Relaxed surfaces of Ge2Te3 (R-3m)

Miller indices refer to the conventional cell with roughly a = 4.0 Å, c = 29.0 Å. A slab's termination, or an adsorbate's site, needn't be the most stable one. Unless it was free, the lattice is the bulk crystal's, which may come from another functional.

A (0001) slab (4 Ge and 6 Te atoms), relaxed in r2SCAN with the first 4 atoms held:
10
Lattice="3.9883 0 0 -1.9941 3.4539 0 0 0 31.555" pbc="T T F"
Ge 0 0 12.474
Te 1.994 1.151 14.045
Te 0 2.303 17.509
Ge 0 0 19.081
Te 0 0 7.17
Ge 1.994 1.151 8.732
Te 0 2.303 10.592
Te 1.994 1.151 20.963
Ge 0 2.303 22.823
Te 0 0 24.385

A (0 1 -1 11) slab (12 Ge and 18 Te atoms), relaxed in r2SCAN with the first 14 atoms held:
30
Lattice="3.9883 0 0 1.9941 16.3744 0 0 0 27.6364" pbc="T T F"
Ge 3.988 7.775 11.263
Te 1.994 15.419 11.509
Te 1.994 9.662 11.749
Ge 1.994 0.931 11.994
Te 3.988 3.018 12.724
Ge 1.994 5.104 13.453
Te 3.988 12.748 13.698
Te 3.988 6.99 13.938
Ge 1.994 14.634 14.184
Te 1.994 0.346 14.913
Ge 3.988 2.432 15.642
Te 1.994 10.077 15.888
Te 1.994 4.319 16.128
Ge 3.988 11.963 16.373
Te 3.988 4.669 7.123
Ge 1.994 6.456 7.952
Te 3.988 8.515 8.004
Te 3.988 12.22 9.114
Ge 1.994 10.452 9.198
Te 1.994 1.708 9.254
Ge 3.988 3.563 9.745
Te 1.994 5.68 10.484
Te 1.994 14.058 17.152
Ge 3.988 16.175 17.892
Te 3.988 1.655 18.382
Ge 1.994 9.286 18.439
Te 3.988 7.518 18.523
Te 3.988 11.223 19.633
Ge 1.994 13.282 19.685
Te 3.988 15.069 20.513
